Relaxed structures: Pmmn Cu3Sn(001) on I41md NbP(001)

4 cells of Cu3Sn(001) on 8 of NbP(001), with [1-10] along [010]; the film is strained by −0.9% and −4.0% in the plane and +3.2% along its normal. The learned potential PET-MAD placed the film on the substrate, for up to three pairs of terminations. DFT then relaxed up to 6 Å on each side of the interface, with the rest of the substrate held and the rest of the film rigid, and the same atoms of each slab alone.

The strained slab of Pmmn Cu3Sn(001) alone (72 Cu and 24 Sn atoms), relaxed in r2SCAN+rVV10:
96
Lattice="-6.6686 0 0 -3.3343 -13.3372 0 0 0 26.88" pbc="T T F"
Sn -9.515 -12.613 6.695
Sn -5.347 -9.278 6.695
Sn -7.848 -5.944 6.696
Sn -3.679 -2.61 6.695
Cu -7.43 -10.946 7.151
Cu -3.263 -7.612 7.151
Cu -5.763 -4.277 7.151
Cu -1.595 -0.943 7.15
Cu -5.154 -11.796 7.768
Cu -3.038 -10.096 7.768
Cu -7.655 -8.461 7.768
Cu -5.539 -6.761 7.768
Cu -3.487 -5.127 7.768
Cu -1.371 -3.427 7.768
Cu -5.988 -1.793 7.767
Cu -3.872 -0.093 7.767
Cu -8.506 -11.805 9.234
Cu -6.355 -10.087 9.234
Cu -4.337 -8.47 9.235
Cu -2.188 -6.754 9.235
Cu -6.839 -5.136 9.234
Cu -4.688 -3.418 9.233
Cu -2.67 -1.801 9.235
Cu -0.521 -0.085 9.234
Cu -4.096 -10.946 9.904
Cu -6.597 -7.612 9.904
Cu -2.429 -4.277 9.905
Cu -4.93 -0.943 9.904
Sn -6.181 -12.613 10.254
Sn -8.681 -9.279 10.254
Sn -4.513 -5.944 10.254
Sn -7.013 -2.61 10.254
Sn -9.517 -12.614 11.699
Sn -5.349 -9.28 11.699
Sn -7.849 -5.946 11.699
Sn -3.682 -2.611 11.699
Cu -7.432 -10.947 12.026
Cu -3.264 -7.613 12.025
Cu -5.765 -4.278 12.026
Cu -1.597 -0.944 12.025
Cu -5.159 -11.791 12.689
Cu -3.039 -10.104 12.685
Cu -7.659 -8.456 12.689
Cu -5.539 -6.77 12.685
Cu -3.492 -5.122 12.689
Cu -1.371 -3.435 12.685
Cu -5.992 -1.788 12.689
Cu -3.872 -0.101 12.685
Cu -8.492 -11.791 14.181
Cu -6.371 -10.104 14.182
Cu -4.324 -8.457 14.181
Cu -2.204 -6.769 14.182
Cu -6.825 -5.122 14.181
Cu -4.704 -3.435 14.182
Cu -2.657 -1.788 14.181
Cu -0.536 -0.101 14.182
Cu -4.098 -10.948 14.887
Cu -6.599 -7.614 14.887
Cu -2.431 -4.28 14.887
Cu -4.932 -0.945 14.887
Sn -6.182 -12.614 15.144
Sn -8.683 -9.28 15.144
Sn -4.515 -5.946 15.144
Sn -7.016 -2.611 15.144
Sn -9.516 -12.615 16.597
Sn -5.348 -9.281 16.597
Sn -7.849 -5.947 16.597
Sn -3.681 -2.612 16.597
Cu -7.431 -10.948 16.914
Cu -3.263 -7.613 16.914
Cu -5.764 -4.279 16.914
Cu -1.596 -0.945 16.914
Cu -5.173 -11.804 17.567
Cu -3.022 -10.096 17.562
Cu -7.673 -8.47 17.567
Cu -5.522 -6.762 17.562
Cu -3.505 -5.135 17.567
Cu -1.354 -3.427 17.562
Cu -6.006 -1.801 17.567
Cu -3.855 -0.093 17.562
Cu -8.492 -11.805 19.058
Cu -6.361 -10.095 19.062
Cu -4.324 -8.471 19.058
Cu -2.193 -6.76 19.062
Cu -6.825 -5.136 19.058
Cu -4.694 -3.426 19.062
Cu -2.657 -1.802 19.058
Cu -0.526 -0.092 19.062
Cu -4.091 -10.95 19.666
Cu -6.592 -7.616 19.666
Cu -2.424 -4.282 19.666
Cu -4.925 -0.947 19.666
Sn -6.18 -12.616 20.078
Sn -8.68 -9.282 20.078
Sn -4.513 -5.947 20.078
Sn -7.013 -2.613 20.078
